Relaxed crystal structures

GdRu6P4 (P-6m2), relaxed in r2SCAN:
{"group": "P-6m2", "cell": {"a": 6.904, "c": 3.728}, "sites": [["Gd", "1a", 0, 0, 0], ["Ru", "3j", 0.535, 0.465, 0], ["Ru", "3k", 0.2, 0.8, 0.5], ["P", "1c", "1/3", "2/3", 0], ["P", "3k", 0.81, 0.19, 0.5]]}

GdRu2P2 (I4/mmm), relaxed in r2SCAN:
{"group": "I4/mmm", "cell": {"a": 4.037, "c": 9.677}, "sites": [["Gd", "2a", 0, 0, 0], ["Ru", "4d", 0, 0.5, 0.25], ["P", "4e", 0, 0, 0.3724]]}

KGdRu4P4 (P4/mmm), relaxed in r2SCAN:
{"group": "P4/mmm", "cell": {"a": 4.048, "c": 11.058}, "sites": [["Gd", "1a", 0, 0, 0], ["K", "1d", 0.5, 0.5, 0.5], ["Ru", "4i", 0, 0.5, 0.215], ["P", "2h", 0.5, 0.5, 0.1148], ["P", "2g", 0, 0, 0.3186]]}

NaGdRu4P4 (P4/mmm), relaxed in r2SCAN:
{"group": "P4/mmm", "cell": {"a": 4.045, "c": 9.638}, "sites": [["Gd", "1a", 0, 0, 0], ["Na", "1d", 0.5, 0.5, 0.5], ["Ru", "4i", 0, 0.5, 0.2486], ["P", "2h", 0.5, 0.5, 0.1334], ["P", "2g", 0, 0, 0.3712]]}

SrGdRu4P4 (P4/mmm), relaxed in r2SCAN:
{"group": "P4/mmm", "cell": {"a": 4.042, "c": 10.489}, "sites": [["Gd", "1a", 0, 0, 0], ["Sr", "1d", 0.5, 0.5, 0.5], ["Ru", "4i", 0, 0.5, 0.2291], ["P", "2h", 0.5, 0.5, 0.1218], ["P", "2g", 0, 0, 0.3408]]}

RbGdRu4P4 (P4/mmm), relaxed in r2SCAN:
{"group": "P4/mmm", "cell": {"a": 4.051, "c": 11.427}, "sites": [["Gd", "1a", 0, 0, 0], ["Rb", "1d", 0.5, 0.5, 0.5], ["Ru", "4i", 0, 0.5, 0.2079], ["P", "2h", 0.5, 0.5, 0.1113], ["P", "2g", 0, 0, 0.3082]]}

GdRu3Si2 (P6/mmm), relaxed in r2SCAN:
{"group": "P6/mmm", "cell": {"a": 5.545, "c": 3.626}, "sites": [["Gd", "1a", 0, 0, 0], ["Ru", "3g", 0.5, 0, 0.5], ["Si", "2c", "1/3", "2/3", 0]]}
